Relaxed surfaces of Mg6CsBF16 (C2/m)

Miller indices refer to the conventional cell with roughly a = 13.1 Å, b = 6.0 Å, c = 16.8 Å, beta = 83.2°. A slab's termination, or an adsorbate's site, needn't be the most stable one. Unless it was free, the lattice is the bulk crystal's, which may come from another functional.

A (001) slab (2 B, 2 Cs, 32 F and 12 Mg atoms), relaxed in r2SCAN:
48
Lattice="6.0313 0 0 -3.0157 6.5703 0 0 0 30.43" pbc="T T F"
F 0 2.458 8.203
F 0 0.178 8.327
Cs 3.016 3.691 8.463
B 0 1.352 9.045
F 1.164 1.413 9.872
F 4.868 1.413 9.872
F -1.538 4.69 10.67
F 1.538 4.69 10.67
F 3.016 0.151 11.848
F 3.016 2.674 11.794
Mg 0 4.705 11.858
Mg 3.016 4.709 11.944
F 0 0.13 11.992
Mg 1.497 1.41 11.956
Mg 4.535 1.41 11.956
F 0 2.702 11.958
F -1.496 4.695 13.238
F 1.496 4.695 13.238
F 1.53 1.436 13.92
F 4.501 1.436 13.92
Mg 0 1.427 15.192
Mg 3.016 1.427 15.238
F 0 3.406 15.221
F 3.016 3.411 15.23
Mg -1.502 4.712 15.215
Mg 1.502 4.712 15.215
F 0 6.019 15.209
F 3.016 6.014 15.2
F 1.485 1.418 16.51
F 4.546 1.418 16.51
F -1.496 4.73 17.192
F 1.496 4.73 17.192
F 3.016 2.725 18.438
F 3.016 0.153 18.472
Mg 1.519 1.444 18.474
Mg 4.512 1.444 18.474
Mg 3.016 4.716 18.486
F 0 0.181 18.636
F 0 2.704 18.582
Mg 0 4.72 18.572
F -1.538 4.735 19.76
F 1.538 4.735 19.76
F 1.852 1.441 20.558
F 4.179 1.441 20.558
B 3.016 1.503 21.385
Cs 3.016 5.734 21.967
F 3.016 2.676 22.103
F 3.016 0.396 22.227

A (111) slab (4 B, 4 Cs, 64 F and 24 Mg atoms), relaxed in r2SCAN:
96
Lattice="7.2293 0 0 3.0249 17.417 0 0 0 27.0841" pbc="T T F"
F 3.795 12.777 8.294
F 8.406 13.774 8.612
F 6.709 16.096 8.64
F 1.213 0.051 8.875
F 6.553 2.151 9.053
F 4.128 3.638 9.175
Mg 3.004 14.099 9.306
Mg 6.737 14.313 9.292
Cs 2.114 10.806 9.421
Mg 2.965 0.106 9.646
F 2.227 5.807 9.642
Mg 6.737 0.337 9.659
F 8.038 7.62 9.746
Mg 5.888 3.651 10.009
F 6.434 12.363 10.046
F 4.866 14.591 9.982
Mg 2.489 3.789 10.061
F 9.596 15.824 10.121
F 4.806 0.537 10.336
B 1.807 6.934 10.407
F 2.384 1.876 10.475
F 7.823 3.993 10.653
F 2.887 7.759 10.656
F 5.417 5.328 10.889
F 4.829 10.988 10.947
F 2.47 13.338 10.992
F 7.177 14.743 11.144
B 5.891 11.821 11.243
F 5.416 16.861 11.404
F 7.164 0.818 11.504
F 5.362 2.927 11.748
F 1.275 6.457 11.655
F 2.912 4.298 11.863
F 6.888 11.114 11.909
Mg 9.006 14.87 11.927
Mg 5.348 14.951 11.864
Cs 5.672 8.105 11.952
F 5.45 12.887 12.086
Mg 5.32 1.026 12.231
Mg 1.745 1.106 12.237
Mg 1.089 4.596 12.547
Mg 4.741 4.639 12.594
F 3.59 15.166 12.727
F 8.327 16.577 12.783
F 3.53 1.375 13.013
F 1.045 2.723 13.143
F 6.572 5.044 13.336
F 4.101 6.237 13.472
F 8.351 14.142 13.612
F 5.879 15.336 13.748
F 1.153 0.239 13.942
F 5.897 1.588 14.071
F 4.125 3.803 14.301
F 1.632 5.214 14.357
Mg 7.711 15.74 14.491
Mg 4.134 15.784 14.537
Mg 0.452 1.856 14.847
Mg 4.106 1.936 14.853
F 7.002 7.492 14.998
Cs 6.779 12.274 15.132
Mg 7.104 5.429 15.22
Mg 3.446 5.509 15.158
F 5.564 9.265 15.175
F 9.539 16.082 15.221
F 4.064 0.035 15.337
F 3.947 13.923 15.429
F 2.262 2.145 15.58
F 7.036 3.519 15.68
B 6.561 8.558 15.841
F 5.275 5.636 15.94
F 2.753 7.042 16.092
F 7.622 9.391 16.137
F 7.035 15.052 16.195
F 2.335 12.62 16.428
F 4.628 16.387 16.431
F 7.043 1.086 16.609
F 4.621 2.426 16.748
B 3.415 13.446 16.677
F 2.855 4.556 16.963
F 6.018 8.017 17.038
Mg 9.963 16.591 17.023
F 7.586 5.789 17.102
Mg 6.564 16.729 17.075
F 4.414 12.76 17.338
Mg 2.69 2.626 17.425
Mg 6.462 2.857 17.438
F 2.996 14.572 17.442
Cs 3.108 9.573 17.663
Mg 5.715 6.067 17.792
Mg 2.219 6.281 17.778
F 8.324 16.742 17.909
F 2.873 0.811 18.031
F 0.984 2.912 18.209
F 5.742 4.284 18.444
F 4.046 6.605 18.472
F 1.428 7.603 18.79

A (100) slab (4 B, 4 Cs, 64 F and 24 Mg atoms), relaxed in r2SCAN with the first 37 atoms held:
96
Lattice="6.0313 0 0 0 16.8716 0 0 0 29.4751" pbc="T T F"
Mg 1.518 2.872 12.379
Mg 4.514 2.872 12.379
F 0 9.415 12.513
F 1.486 0.926 12.62
F 4.545 0.926 12.62
Mg 0 16.488 12.755
Mg 3.016 16.532 12.751
F 1.529 15.222 12.887
F 4.502 15.222 12.887
F 3.016 6.733 12.994
Mg 1.498 13.276 13.128
Mg 4.533 13.276 13.128
F 1.162 11.197 13.358
F 4.869 11.197 13.358
B 0 10.394 13.508
F 0 3.174 13.615
F 3.016 3.019 13.66
Cs 0 6.64 14.249
F 3.016 13.303 14.39
F 0 13.442 14.396
F 0 16.713 14.725
F 3.016 16.721 14.72
F 0 9.795 14.755
F 1.481 4.519 15.499
F 4.55 4.519 15.499
Mg 3.016 3.339 15.642
Mg 0 3.263 15.652
F 1.517 1.965 15.783
F 4.514 1.965 15.783
Mg 1.513 0 16.018
Mg 4.519 0 16.018
F 1.517 14.906 16.254
F 4.514 14.906 16.254
Mg 3.016 13.533 16.394
Mg 0 13.609 16.385
F 1.481 12.352 16.538
F 4.55 12.352 16.538
F 0 15.964 8.244
F 3.016 15.961 8.253
F 1.513 3.673 8.677
F 4.518 3.673 8.677
Mg 3.016 2.596 9.136
F 1.497 1.282 9.246
F 4.535 1.282 9.246
Mg 0 2.622 9.152
Mg 1.503 16.171 9.385
Mg 4.528 16.171 9.385
F 1.535 11.687 9.739
F 4.497 11.687 9.739
F 1.499 14.152 9.713
F 4.532 14.152 9.713
Mg 0 12.892 9.907
Mg 3.016 12.957 9.91
F 3.016 6.336 10.758
F 0 16.282 10.804
F 3.016 16.29 10.802
Cs 3.016 9.391 10.99
F 3.016 2.76 11.096
F 0 2.905 11.109
F 0 13.073 11.841
F 3.016 12.903 11.881
B 3.016 5.751 11.995
F 1.852 4.945 12.167
F 4.18 4.945 12.167
F 0 7.218 17.245
F 0 0.177 17.316
F 3.016 0.163 17.323
F 0 3.309 17.666
F 3.016 3.42 17.665
Cs 0 10.269 17.812
B 0 6.491 18.419
F 0 13.793 18.396
F 3.016 13.918 18.377
F 1.163 5.69 18.487
F 4.868 5.69 18.487
F 3.016 10.04 18.901
Mg 1.497 3.624 18.97
Mg 4.534 3.624 18.97
Mg 3.016 0.284 19.225
Mg 0 0.378 19.215
F 1.547 1.623 19.376
F 4.484 1.623 19.376
F 0 7.363 19.523
F 1.47 16.015 19.578
F 4.561 16.015 19.578
F 1.861 11.805 19.809
F 4.17 11.805 19.809
Mg 1.519 13.937 19.761
Mg 4.513 13.937 19.761
B 3.016 10.992 19.941
F 3.016 4.187 20.05
F 0 3.858 20.155
Cs 3.016 7.151 20.593
F 0 13.883 20.895
F 3.016 14.128 20.914
F 3.016 10.326 21.146

A (510) slab (10 B, 10 Cs, 160 F and 60 Mg atoms), relaxed in r2SCAN:
240
Lattice="16.4476 0 0 -0.7422 16.8553 0 0 0 28.8302" pbc="T T F"
F 9.277 4.601 7.783
Cs 11.475 6.357 8.116
F 16.17 1.75 8.281
F 14.537 3.898 8.293
F 11.384 10.342 8.369
F 5.019 0.493 8.464
F 5.971 15.284 8.643
F 11.28 14.059 8.689
F 14.569 7.279 8.808
Mg -0.087 3.593 8.867
Mg 8.169 3.801 8.961
Mg 6.815 0.317 9.088
F 6.82 2.398 9.076
F 12.831 11.914 9.219
Mg 15.14 0.625 9.295
F 1.715 3.687 9.331
F 16.155 5.683 9.3
F 13.066 16.025 9.328
F 3.368 12.867 9.363
Mg 13.005 13.985 9.446
Mg 4.762 14.146 9.441
F 6.694 4.89 9.464
B 11.755 10.995 9.507
F 8.638 0.44 9.593
F 11.806 3.937 9.563
F 2.129 0.293 9.685
F 13.524 1.621 9.687
B 15.101 6.471 9.802
F 14.835 13.913 9.784
F 8.356 13.566 9.909
Mg 13.661 3.623 9.982
Mg 3.997 0.336 10.082
Mg 5.477 3.529 10.109
F 10.668 11.74 10.053
F 3.309 15.209 10.107
Cs 15.302 10.231 10.246
F 14.061 5.627 10.301
Mg 10.212 13.785 10.284
Mg 12.388 0.188 10.379
F 4.064 2.27 10.374
F 12.204 10.103 10.48
F 10.194 15.787 10.527
F 15.514 3.228 10.6
F 9.039 3.466 10.626
F 4.108 4.769 10.622
Mg 2.081 13.708 10.566
F 0.625 12.49 10.724
F 5.956 0.206 10.845
F 5.613 10.118 10.8
F 15.917 0.147 10.926
F 10.98 1.46 10.857
F 15.575 7.253 10.855
Mg 2.622 3.536 11.05
F 5.597 13.65 11.078
F 12.084 13.862 11.125
Mg 10.974 3.421 11.212
Cs 5.778 7.054 11.219
F 9.025 7.128 11.216
F 0.698 14.977 11.217
Mg 9.53 0.13 11.289
Mg 1.425 0.112 11.44
F 10.568 5.475 11.555
Mg 7.549 13.63 11.625
Mg 15.698 13.648 11.556
F 1.348 2.07 11.686
F 7.208 11.525 11.653
F 12.851 3.371 11.791
F 7.456 15.603 11.796
F 6.333 3.464 11.863
F 1.274 4.622 11.935
B 6.108 10.681 11.95
F 3.308 0.108 12.015
F 14.34 12.328 12.003
F 13.208 0 12.085
B 9.515 6.216 12.146
F 8.185 1.327 12.175
F 9.446 13.518 12.173
F 2.894 13.367 12.302
Mg -0.053 3.272 12.39
Mg 8.231 3.255 12.467
F 8.449 5.324 12.491
F 14.348 14.851 12.453
F 5.084 11.446 12.591
Mg 6.071 16.802 12.583
Cs 9.87 9.963 12.684
Mg 14.362 16.792 12.749
F 6.53 9.686 12.838
F 15.046 1.891 12.93
Mg 12.965 13.413 12.852
Mg 4.79 13.49 12.905
F 3.545 3.211 12.961
F 10.116 3.172 12.95
F 15.051 4.453 13.147
F 0.115 9.854 13.116
F 4.693 15.445 13.07
F -0.182 16.737 13.239
F 9.683 16.732 13.153
F 9.962 6.861 13.28
F 11.575 12.165 13.344
F 5.48 1.192 13.391
F 0.108 13.402 13.431
F 6.675 13.489 13.402
Mg 5.402 3.135 13.628
Mg 13.64 3.212 13.614
Cs 0.322 6.714 13.6
F 3.653 6.943 13.655
F 11.622 14.721 13.677
Mg 3.317 16.711 13.787
F 5.107 5.2 13.923
Mg 11.557 16.67 13.889
F 1.686 11.267 14.007
Mg 10.202 13.363 14.022
F 12.277 1.769 14.053
Mg 1.972 13.358 14.101
F 0.782 3.201 14.23
F 7.289 3.209 14.175
F 1.977 15.314 14.239
B 0.58 10.42 14.286
F 12.25 4.327 14.38
F 8.844 12.042 14.45
F 6.898 16.601 14.353
B 4.067 5.948 14.544
F 13.454 16.623 14.477
F 2.67 1.054 14.592
F 3.865 13.168 14.6
Mg 2.675 3.011 14.73
F 13.805 13.16 14.655
Mg 10.893 3.005 14.808
F 2.962 5.101 14.823
F 8.818 14.599 14.778
F -0.46 11.168 14.907
Mg 8.796 16.554 14.941
Mg 0.588 16.512 15.043
F 9.472 1.647 15.153
F 0.994 9.425 15.175
Cs 4.325 9.654 15.23
Mg 7.455 13.156 15.216
Mg 15.692 13.234 15.202
F 14.419 2.879 15.428
F 4.539 2.966 15.399
F 15.615 15.177 15.439
F 9.519 4.203 15.486
F 11.133 9.507 15.55
F 4.087 16.487 15.591
F 4.532 6.514 15.715
F 6.043 11.915 15.683
F 10.67 16.491 15.678
F 16.401 0.923 15.76
Mg 16.305 2.879 15.925
F 1.102 13.157 15.869
F 10.978 13.197 15.88
F 6.048 14.478 15.9
Mg 8.13 2.955 15.978
F 14.565 6.682 15.992
Cs 11.224 6.406 16.146
Mg 5.99 16.432 16.081
F 16.01 4.922 16.239
Mg 14.281 16.422 16.247
F 12.646 11.045 16.339
F 6.746 1.517 16.377
Mg 4.7 13.097 16.44
Mg 12.864 13.113 16.363
F 1.753 3.002 16.529
F 11.648 2.85 16.657
B 11.58 10.153 16.684
F 12.91 15.041 16.655
F 7.886 16.369 16.746
F 6.755 4.041 16.827
F 1.339 16.26 16.815
B 14.986 5.687 16.88
F 3.373 11.746 16.896
F 13.638 0.765 17.034
F 14.762 12.905 16.967
F 8.243 12.998 17.04
F 3.299 14.298 17.144
Mg 13.546 2.738 17.205
F 13.886 4.843 17.177
Mg 5.397 2.72 17.274
F 10.526 10.894 17.275
Mg 3.222 16.256 17.39
Mg 11.565 16.238 17.541
F 3.949 1.391 17.614
F 12.07 9.241 17.614
Cs 15.317 9.314 17.611
Mg 10.121 12.948 17.619
F 9.011 2.506 17.705
F 15.498 2.719 17.752
Mg 2.026 12.832 17.78
F 5.177 16.221 17.904
F 15.482 6.25 18.031
F 5.519 9.116 17.975
F 10.114 14.908 17.973
F 15.139 16.162 17.985
F 4.023 3.878 18.106
F 0.539 11.599 18.208
F 12.056 12.902 18.204
F 5.581 13.14 18.23
F 10.901 0.581 18.304
Mg 2.566 2.66 18.264
F 8.89 6.265 18.35
Mg 10.883 2.584 18.546
F 7.034 10.741 18.529
F 0.583 14.098 18.456
Mg 8.706 16.181 18.451
Cs 5.792 6.137 18.584
F 1.339 1.16 18.723
Mg 15.618 12.839 18.721
Mg 0.65 16.032 18.749
F 10.427 4.629 18.777
Mg 7.434 12.746 18.848
F 12.739 2.803 18.921
F 6.259 2.456 19.046
B 5.994 9.897 19.028
F 7.57 14.747 19.143
F 2.518 16.075 19.145
F 12.456 15.928 19.237
B 9.34 5.373 19.323
F 9.289 12.431 19.267
Mg 16.333 2.222 19.389
Mg 8.09 2.384 19.384
F 14.4 11.479 19.366
F 8.028 0.343 19.502
F 1.279 3.501 19.467
F 4.94 10.685 19.531
F 2.932 12.681 19.499
Mg 5.955 15.743 19.535
F 8.264 4.454 19.611
Mg 14.28 16.051 19.742
F 14.275 13.97 19.754
Mg 12.925 12.567 19.87
F 6.526 9.089 20.022
Mg 4.734 12.775 19.963
F 9.815 2.309 20.141
F 15.124 1.084 20.187
F -0.372 15.875 20.366
F 9.711 6.026 20.461
F 6.558 12.47 20.538
F 4.924 14.619 20.549
Cs 9.62 10.011 20.714
F 11.817 11.767 21.047

A (112) slab (6 B, 6 Cs, 96 F and 36 Mg atoms), relaxed in r2SCAN with the first 68 atoms held:
144
Lattice="7.2293 0 0 0.509 19.6213 0 0 0 31.4297" pbc="T T F"
F 3.597 1.114 12.714
Mg 5.371 15.408 12.707
Mg 1.761 15.326 12.772
F 0.8 7.917 12.875
F 6.555 19.353 12.9
F 4.875 11.324 12.993
B 5.941 12.204 13.031
F 4.144 3.866 13.249
F 2.227 6.159 13.213
F 1.126 17.21 13.216
F 6.612 2.411 13.529
F 5.511 13.462 13.532
F 3.595 15.756 13.496
B 1.797 7.417 13.714
F 1.184 0.269 13.845
F 2.864 8.298 13.752
F 6.938 11.704 13.87
Mg 2.367 4.213 14.038
Mg 5.977 4.296 13.973
F 4.141 18.507 14.031
F 5.885 16.258 14.421
Mg 6.598 0.714 14.547
Mg 2.986 0.693 14.555
F 5.348 6.039 14.551
F 1.11 15.03 14.577
F 0.571 4.645 14.739
Cs 5.647 8.875 14.896
F 2.357 2.517 15.023
F 1.257 7.256 15.018
Mg 0.504 16.814 15.075
Mg 4.105 16.841 15.065
F 4.784 1.146 15.246
F 7.089 18.642 15.572
F 2.905 5.175 15.671
F 2.318 17.292 15.759
F 5.362 3.826 15.857
F 7.159 1.701 16.184
F 2.356 0.329 16.407
Mg 1.117 5.627 16.365
Mg 4.718 5.653 16.354
F 3.965 15.211 16.412
Cs 6.804 13.592 16.534
F 4.652 17.822 16.69
Mg 5.344 2.132 16.882
Mg 1.728 2.153 16.875
F 4.112 7.437 16.852
F 7.103 16.429 16.878
F 6.566 6.21 17.009
F 1.081 3.961 17.399
Mg 2.855 18.254 17.392
Mg 6.475 18.172 17.457
F 3.53 2.577 17.585
F 5.514 10.764 17.559
F 2.359 14.17 17.678
B 3.425 15.05 17.716
F 5.33 0.435 17.9
F 1.628 6.712 17.934
F 6.94 9.006 17.897
F 4.097 5.258 18.214
F 2.996 16.308 18.217
F 1.079 18.602 18.18
B 6.511 10.263 18.399
F 0.348 11.144 18.436
F 5.897 3.115 18.53
F 4.422 14.55 18.555
F 1.116 1.732 18.716
Mg 3.461 7.142 18.657
Mg 7.081 7.059 18.723
F 3.221 4.931 8.205
F 4.691 3.194 8.536
F 6.64 1.017 8.609
F 2.335 19.15 8.844
B 4.248 4.477 8.991
F 5.316 5.342 9.026
F 4.244 17.083 9.184
F 6.685 15.66 9.322
Mg 1.172 1.22 9.411
Mg 4.997 1.376 9.432
F 0.703 3.063 9.87
F 3.772 12.306 9.897
F 1.166 13.401 9.878
Mg 5.997 17.321 9.918
Mg 2.539 17.545 9.882
F 3.1 1.687 9.99
Cs 0.863 5.913 10.035
F 3.736 4.322 10.337
F 5.423 19.243 10.3
Mg 6.73 14.094 10.399
Mg 2.997 13.88 10.469
F 0.608 17.888 10.499
F 2.384 15.774 10.801
F 4.868 14.509 11.012
F 5.426 2.322 11.05
F 0.623 0.942 11.263
F 2.963 18.487 11.539
Mg 3.61 2.773 11.663
Mg 7.25 2.803 11.695
Cs 2.145 10.801 11.677
F 6.477 12.387 11.726
F 5.397 17.117 11.774
F 7.18 15.019 12.048
F 6.655 4.589 12.16
Mg 1.126 18.865 12.212
Mg 4.768 18.939 12.191
F 1.851 3.341 12.334
F 2.444 13.595 12.289
F 2.779 8.873 19.141
F 3.371 19.126 19.096
Mg 0.454 3.528 19.239
Mg 4.097 3.602 19.218
F 5.797 17.878 19.27
F 5.272 7.448 19.381
Mg 4.693 0.043 19.735
F 7.055 5.351 19.656
F 5.975 10.08 19.703
Mg 1.103 0.073 19.767
Cs 3.078 11.666 19.752
F 2.26 3.981 19.891
F 4.091 1.904 20.167
F 6.517 0.525 20.379
F 0.354 7.958 20.418
F 2.839 6.693 20.629
F 4.615 4.58 20.931
Mg 5.722 8.373 21.031
Mg 2.225 8.587 20.961
F 7.029 3.224 21.13
F 1.486 18.145 21.092
F 1.614 1.159 21.44
Cs 4.36 16.555 21.394
Mg 2.684 4.922 21.548
Mg 6.455 5.146 21.511
F 1.45 10.162 21.533
F 4.056 9.066 21.552
F 4.52 19.405 21.56
Mg 6.946 1.47 21.997
Mg 3.541 1.626 22.019
F 5.766 6.807 22.108
F 0.978 5.384 22.246
F 7.135 17.125 22.403
B 0.974 17.99 22.438
F 2.887 3.318 22.585
F 5.303 1.829 22.82
F 0.532 19.273 22.894
F 2.002 17.537 23.225

A (221) slab (8 B, 8 Cs, 128 F and 48 Mg atoms), relaxed in r2SCAN:
192
Lattice="7.2293 0 0 1.3364 33.7677 0 0 0 29.7188" pbc="T T F"
F 6.913 3.043 8.355
F 6.32 11.965 8.746
F 4.867 4.99 9.146
F 4.948 1.096 9.237
Mg 5.192 2.959 9.217
F 3.7 12.897 9.213
Mg 1.26 3.085 9.396
F 3.363 6.699 9.468
Cs 4.63 9.866 9.575
F 2.001 15.19 9.585
F 3.152 3.093 9.718
Mg 5.53 13.119 9.95
Mg 2.032 13.333 9.967
F 6.754 16.499 10.027
F 3.781 33.753 9.962
B 4.363 5.968 10.068
F 1.729 11.288 10.422
F 0.698 4.457 10.53
F 5.399 6.772 10.491
F 4.859 18.547 10.515
Mg 4.222 0.11 10.714
F 0.644 1.86 10.707
F 7.392 13.494 10.694
Mg 1.276 16.444 10.799
Mg 5.049 16.666 10.848
F 2.432 19.993 10.864
F 1.796 31.807 10.861
Mg 2.101 33.629 10.876
F 4.888 14.689 11.018
F 5.478 3.194 11.099
F 7.369 9.785 11.12
F 3.8 5.282 11.201
F 2.015 28.971 11.306
F 6.045 0.077 11.527
B 1.196 10.578 11.53
F 4.996 12.102 11.497
F 3.117 16.757 11.549
F 7.749 22.059 11.648
F 6.573 30.302 11.563
Mg 4.191 19.881 11.689
Mg 0.792 20.012 11.762
Mg 3.689 3.354 11.887
F 2.473 13.47 11.863
F 7.922 18.061 11.888
F 3.589 1.423 12.04
Mg 7.264 3.328 12.023
F 6.293 23.805 12.01
Cs 0.911 6.915 12.057
F 2.201 9.79 12.085
Cs 7.574 27.06 12.14
F 4.968 32.579 12.126
Mg 1.275 30.466 12.158
F 0.704 15.52 12.436
F 6.126 20.115 12.382
Mg 4.969 30.611 12.447
F 0.747 11.499 12.521
Mg 0.644 13.566 12.611
B 7.308 23.058 12.566
F 1.194 0.128 12.744
F 1.909 3.555 12.712
Mg 4.299 13.468 12.661
F 5.476 16.862 12.744
F 3.719 21.406 12.812
F 1.146 23.857 12.929
F 4.722 28.548 12.892
F 3.15 30.768 13.139
F 6.636 4.727 13.165
F 3.666 18.904 13.299
F 6.596 2.146 13.412
Mg 3.007 0.162 13.506
Mg 6.577 0.155 13.489
F 6.114 13.637 13.494
Mg 3.633 16.952 13.496
Mg 7.286 17.033 13.514
F 1.217 20.245 13.621
F 3.138 27.019 13.585
F 7.894 31.979 13.594
F 6.793 22.399 13.737
F 4.191 3.615 13.755
F 3.622 15.024 13.764
F 7.921 29.426 13.786
B 4.181 27.827 13.983
F 3.638 12.488 14.212
Cs 3.935 24.01 14.198
F 4.784 0.28 14.311
F 1.842 17.175 14.322
Mg 6.621 20.43 14.342
F 5.432 30.792 14.329
Mg 3.045 20.468 14.395
F 1.175 13.663 14.529
F 5.191 27.039 14.548
F 2.383 1.608 14.726
Mg 2.458 3.567 14.675
Mg 5.976 3.675 14.689
F 2.318 5.655 14.741
F 6.587 18.491 14.655
F 3.732 28.751 14.978
Mg 7.303 30.731 15.029
Mg 3.592 30.838 15.044
F 3.667 32.798 14.993
F 6.692 15.915 15.064
F 0.859 7.367 15.171
F 4.875 20.743 15.19
Mg 3.005 13.937 15.324
F 7.159 0.358 15.408
F 0.617 3.614 15.39
Mg 6.658 13.976 15.377
F 4.208 17.231 15.397
Cs 2.115 10.396 15.521
F 2.412 21.917 15.507
B 1.869 6.579 15.736
F 5.358 4.979 15.933
F 6.487 12.007 15.982
F 2.428 19.382 15.955
F 1.859 30.79 15.964
F 5.385 2.427 16.125
F 2.912 7.387 16.134
F 4.833 14.161 16.098
Mg 1.707 0.476 16.213
Mg 5.366 0.483 16.23
Mg 5.993 17.373 16.205
Mg 2.417 17.453 16.223
F 7.165 20.769 16.225
F 6.683 32.259 16.307
F 2.383 15.502 16.419
F 2.9 3.638 16.58
F 6.643 29.679 16.553
F 1.328 5.858 16.826
F 4.904 10.549 16.789
F 2.331 13 16.907
F 3.519 0.51 16.974
F 7.803 17.544 16.975
F 4.141 30.851 17.007
Mg 5.406 20.84 17.108
Mg 1.751 20.938 17.058
B 5.971 11.348 17.152
F 5.303 22.907 17.198
Mg 1.081 3.795 17.272
F 7.154 14.291 17.337
F 5.346 18.886 17.283
F 1.082 1.826 17.592
Mg 4.775 3.94 17.561
Cs 5.705 7.346 17.578
F 3.848 24.616 17.634
F 6.987 10.601 17.709
Cs 5.139 27.491 17.662
Mg 6.015 31.078 17.696
F 2.461 32.983 17.679
F 5.357 16.345 17.831
Mg 2.361 31.052 17.832
F 3.577 20.935 17.856
Mg 5.258 14.394 17.957
Mg 1.859 14.525 18.03
F 5.531 12.346 18.071
F 5.898 0.561 18.191
F 6.706 4.104 18.156
F 2.932 17.649 18.17
F 1.054 22.304 18.222
B 4.854 23.828 18.189
F 4.035 5.434 18.413
F 2.25 29.124 18.518
F 5.911 24.621 18.599
F 7.801 31.212 18.62
F 1.162 19.717 18.701
Mg 3.949 0.777 18.843
F 4.254 2.599 18.858
F 3.618 14.413 18.855
Mg 1.001 17.74 18.871
Mg 4.773 17.962 18.92
Mg 0.491 0.528 19.005
F 5.887 20.912 19.025
F 5.406 32.546 19.011
F 1.19 15.859 19.204
F 7.88 27.634 19.228
F 5.352 29.949 19.188
F 4.321 23.118 19.297
F 6.526 17.907 19.692
B 1.687 28.438 19.651
F 2.269 0.653 19.757
Mg 4.017 21.073 19.752
Mg 7.749 21.287 19.769
F 2.898 31.313 20.001
F 4.049 19.216 20.133
Cs 1.419 24.54 20.144
F 2.687 27.707 20.251
Mg 4.79 31.32 20.323
F 2.349 21.509 20.506
Mg 8.088 31.446 20.501
F 8.331 33.31 20.482
F 1.183 29.416 20.573
F 6.959 22.44 20.973
F 6.366 31.363 21.364

A (11-1) slab (4 B, 4 Cs, 64 F and 24 Mg atoms), relaxed in r2SCAN:
96
Lattice="7.2293 0 0 0.8274 17.8981 0 0 0 26.2338" pbc="T T F"
F 2.14 5.521 8.243
F 4.916 2.184 8.421
Cs 2.77 8.157 8.418
F 2.476 0.772 8.545
F 6.652 4.481 8.544
F 6.178 15.125 8.565
F 1.372 16.609 8.579
F 2.587 11.345 8.782
F 4.307 12.86 8.931
Mg 4.991 3.903 9.209
Mg 0.771 0.466 9.32
Mg 4.223 0.665 9.318
Mg 1.229 4.245 9.256
Mg 0.709 15.034 9.416
B 3.672 11.735 9.528
Mg 4.573 14.864 9.482
F 4.571 10.68 9.656
F 0.64 2.379 9.913
F 3.109 3.654 9.899
F 6.069 0.247 9.995
F 2.668 14.656 10.028
F 4.479 16.75 10.041
F 4.663 5.838 10.12
F 7.47 13.323 10.152
F 3.254 12.107 10.855
F 5.433 3.341 11.01
F 0.714 4.758 11.03
F 3.628 1.227 11.103
F 2.02 17.752 11.128
F 4.961 14.206 11.241
F 7.41 15.625 11.207
F 3.27 7.22 11.301
B 4.265 6.239 11.419
Mg 3.616 3.077 11.735
Mg 7.261 3.078 11.756
Mg 3.831 17.404 11.843
Mg 7.404 17.472 11.846
Mg 6.812 13.785 11.902
Mg 3.113 13.912 11.871
F 3.717 5.136 12.126
F 5.346 6.752 12.113
F 6.579 1.394 12.551
F 1.857 2.868 12.603
F 3.132 15.727 12.631
F 5.61 17.106 12.603
Cs 4.65 9.801 12.71
F 1.39 13.461 12.679
F 6.135 12.191 12.769
F 6.635 3.791 13.465
Cs 0.891 6.181 13.524
F 2.409 0.255 13.603
F 4.15 2.521 13.554
F 3.683 13.114 13.631
F 7.987 16.775 13.63
F 6.191 14.588 13.683
F 7.424 9.23 14.121
F 1.824 10.846 14.108
Mg 5.959 2.197 14.332
Mg 2.428 2.07 14.363
Mg 6.194 16.408 14.388
Mg 2.538 16.476 14.391
Mg 1.925 12.905 14.499
Mg 5.509 12.904 14.478
B 1.276 9.743 14.814
F 2.271 8.762 14.933
F 5.361 0.357 15.027
F 0.58 1.776 14.993
F 1.913 14.755 15.131
F 4.349 16.129 15.106
F 4.827 11.224 15.204
F 7.337 12.641 15.224
F 2.287 3.875 15.379
F 5.3 2.659 16.082
F 0.878 10.144 16.113
F 2.873 1.326 16.206
F 6.702 15.735 16.238
F 1.89 17.13 16.193
F 2.432 12.329 16.334
F 4.901 13.603 16.321
F 0.97 5.302 16.578
B 1.868 4.247 16.706
Mg 4.832 0.948 16.818
Mg 0.968 1.118 16.752
Mg 1.318 15.317 16.915
Mg 4.77 15.516 16.913
Mg 4.312 11.737 16.978
Mg 7.779 12.079 17.025
F 1.234 3.122 17.302
F 2.954 4.637 17.452
F 6.592 0.857 17.669
F 6.119 11.501 17.69
F 3.064 15.21 17.689
F 4.997 17.271 17.655
Cs 2.771 7.825 17.816
F 7.854 13.798 17.813
F 3.401 10.461 17.991
